Relaxed surfaces of Zr3Y2Ru2 (C2/c)

Miller indices refer to the conventional cell with roughly a = 15.4 Å, b = 6.2 Å, c = 6.7 Å, beta = 96.5°. A slab's termination, or an adsorbate's site, needn't be the most stable one. Unless it was free, the lattice is the bulk crystal's, which may come from another functional.

A (100) slab (8 Ru, 8 Y and 12 Zr atoms), relaxed in r2SCAN:
28
Lattice="6.2573 0 0 0 6.6932 0 0 0 29.8595" pbc="T T F"
Y 4.106 0.403 7.827
Y 2.152 3.749 7.827
Ru 1.84 1.479 9.293
Ru 4.417 4.826 9.293
Zr 5.771 2.641 9.906
Zr 0.486 5.987 9.906
Zr 3.529 0.141 10.977
Zr 2.728 3.487 10.977
Zr 0.789 1.188 12.492
Ru 4.562 2.165 12.512
Zr 5.469 4.534 12.492
Ru 1.695 5.512 12.512
Y 3.54 0.233 14.402
Y 2.717 3.58 14.402
Y 5.846 2.765 15.458
Y 0.411 6.112 15.458
Ru 4.824 0.833 17.348
Ru 1.433 4.18 17.348
Zr 2.34 1.81 17.368
Zr 3.917 5.157 17.368
Zr 5.857 2.858 18.883
Zr 0.4 6.204 18.883
Zr 3.615 0.358 19.954
Zr 2.642 3.704 19.954
Ru 1.288 1.519 20.567
Ru 4.969 4.865 20.567
Y 5.28 2.596 22.033
Y 0.977 5.942 22.033

A (111) slab (12 Ru, 12 Y and 18 Zr atoms), relaxed in r2SCAN:
42
Lattice="8.391 0 0 -1.7436 8.9951 0 0 0 27.4587" pbc="T T F"
Y 0.951 1.695 7.693
Zr 5.154 3.316 7.971
Zr 5.009 6.79 8.222
Ru 7.61 0.247 8.947
Ru 6.674 5.038 9.173
Y -0.159 7.483 9.156
Zr 4.792 0.28 9.267
Y 1.571 4.469 9.348
Ru 3.48 2.453 9.591
Ru 3.017 6.824 9.845
Zr 6.926 2.494 10.199
Zr 4.581 4.796 10.773
Y 1.468 1.246 11.117
Zr 5.32 8.028 11.162
Y -0.624 5.394 11.883
Zr 2.091 7.542 12.155
Zr 4.566 1.762 12.3
Zr 2.421 4.021 13.152
Ru 5.458 4.205 13.21
Ru 4.444 8.894 13.516
Y 7.74 2.342 13.602
Ru 2.416 1.614 13.943
Y -0.88 8.165 13.857
Ru 1.402 6.302 14.249
Zr 4.439 6.486 14.307
Zr 2.294 8.746 15.159
Zr 4.769 2.966 15.304
Y -0.907 5.114 15.575
Y 7.136 0.266 16.342
Zr 1.54 2.479 16.297
Zr 2.279 5.712 16.685
Zr -0.066 8.014 17.26
Ru 3.843 3.684 17.614
Ru 3.38 8.054 17.867
Y 5.289 6.039 18.11
Zr 3.812 1.232 18.192
Y 7.019 3.025 18.302
Ru 0.186 5.47 18.286
Ru 0.993 1.266 18.512
Zr 1.851 3.718 19.237
Zr 1.707 7.191 19.488
Y 5.909 8.813 19.766

A (311) slab (16 Ru, 16 Y and 24 Zr atoms), relaxed in r2SCAN:
56
Lattice="9.1625 0 0 -3.2925 10.6892 0 0 0 28.9003" pbc="T T F"
Y 6.725 7.52 8.103
Zr 2.752 0.497 8.354
Zr 8.293 0.61 8.583
Zr 2.204 9.425 8.859
Ru -0.206 8.69 9.199
Y 0.711 5.959 9.293
Ru 4.696 8.88 9.303
Y 5.034 3.994 9.432
Ru 5.952 1.305 9.594
Ru 1.17 1.516 9.95
Zr -2.23 9.568 10.637
Y -0.964 3.145 10.775
Zr 3.766 7.048 10.939
Zr 3.877 0.612 10.964
Zr 3.832 10.465 11.413
Y 2.49 3.824 11.482
Zr -1.94 6.358 11.608
Zr 0.706 8.204 11.722
Ru 0.391 5.567 12.255
Ru 4.873 5.367 12.382
Y 5.576 2.699 12.73
Y 1.051 1.225 12.928
Ru -1.491 9.104 13.136
Ru 2.85 8.775 13.233
Zr 5.211 8.104 13.768
Zr 2.608 6.165 13.853
Y 0.794 10.634 14.189
Zr -0.44 4.009 14.322
Zr -0.487 7.271 14.579
Y 7.442 0.646 14.711
Zr 5.627 5.115 15.047
Zr 3.024 3.176 15.132
Ru 5.386 2.505 15.668
Ru 0.564 2.175 15.765
Y -1.978 10.054 15.972
Y 2.659 8.581 16.17
Ru 3.363 5.913 16.518
Ru -1.318 5.712 16.645
Zr 7.53 3.076 17.178
Zr 1.013 4.921 17.292
Y 5.745 7.455 17.418
Zr 4.403 0.815 17.487
Zr 4.358 10.667 17.936
Zr 4.469 4.232 17.962
Y 0.037 8.134 18.125
Zr 1.303 1.711 18.263
Ru -2.098 9.764 18.951
Ru 2.284 9.975 19.306
Y 3.201 7.286 19.468
Ru 3.539 2.4 19.597
Y -1.638 5.32 19.607
Ru -0.721 2.59 19.701
Zr 6.031 1.855 20.041
Zr -0.057 10.669 20.317
Zr 8.776 0.094 20.546
Y 1.51 3.76 20.797

A (510) slab (16 Ru, 16 Y and 24 Zr atoms), relaxed in r2SCAN:
56
Lattice="6.6932 0 0 -0.739 17.4581 0 0 0 25.2236" pbc="T T F"
Ru 2.2 9.115 7.947
Ru 4.885 2.202 7.997
Zr 4.342 8.098 8.04
Y 2.873 15.272 7.964
Zr 3.558 4.435 8.295
Y 3.526 11.645 8.34
Y -0.373 14.237 8.257
Zr 2.563 1.333 8.602
Zr 0.141 3.864 8.603
Zr 1.247 6.862 8.775
Y 0.148 10.802 9.003
Zr 5.902 0.069 9.162
Ru 5.458 6.113 9.302
Ru 0.841 16.539 9.468
Ru 4.24 13.916 10.003
Ru 2.091 3.441 10.293
Zr 4.635 2.617 10.678
Y 2.759 9.308 10.766
Y 6.056 8.468 11.147
Zr 1.956 13.125 11.062
Zr 2.868 16.189 11.102
Y 3.514 5.942 11.289
Zr -0.554 15.376 11.432
Zr 1.194 1.148 11.485
Y 0.178 5.22 11.636
Zr 5.097 12.006 11.661
Ru 5.543 0.336 11.898
Ru 0.752 10.972 11.968
Ru 4.148 8.459 13.326
Ru 1.507 15.281 13.255
Y 2.82 3.575 13.588
Zr 3.856 14.247 13.563
Zr 1.804 7.647 13.739
Zr 2.813 10.877 13.791
Y 6.177 2.853 13.935
Y 3.635 0.327 14.076
Zr 6.084 10.064 14.122
Zr 0.303 13.128 14.162
Zr 5.056 6.178 14.546
Y -0.5 16.946 14.458
Ru 0.907 5.354 14.931
Ru 4.713 12.337 15.221
Ru 1.418 9.714 15.756
Ru 4.234 2.682 15.922
Zr 3.789 8.727 16.062
Y 2.111 15.451 16.221
Zr 1.751 1.933 16.448
Zr 2.857 4.931 16.621
Zr 0.435 7.462 16.622
Zr 6.133 4.36 16.928
Y 5.427 14.608 16.884
Y 2.633 12.016 16.967
Zr 5.349 0.697 17.184
Ru 4.806 6.593 17.227
Y 6.079 10.981 17.26
Ru 0.059 17.138 17.277
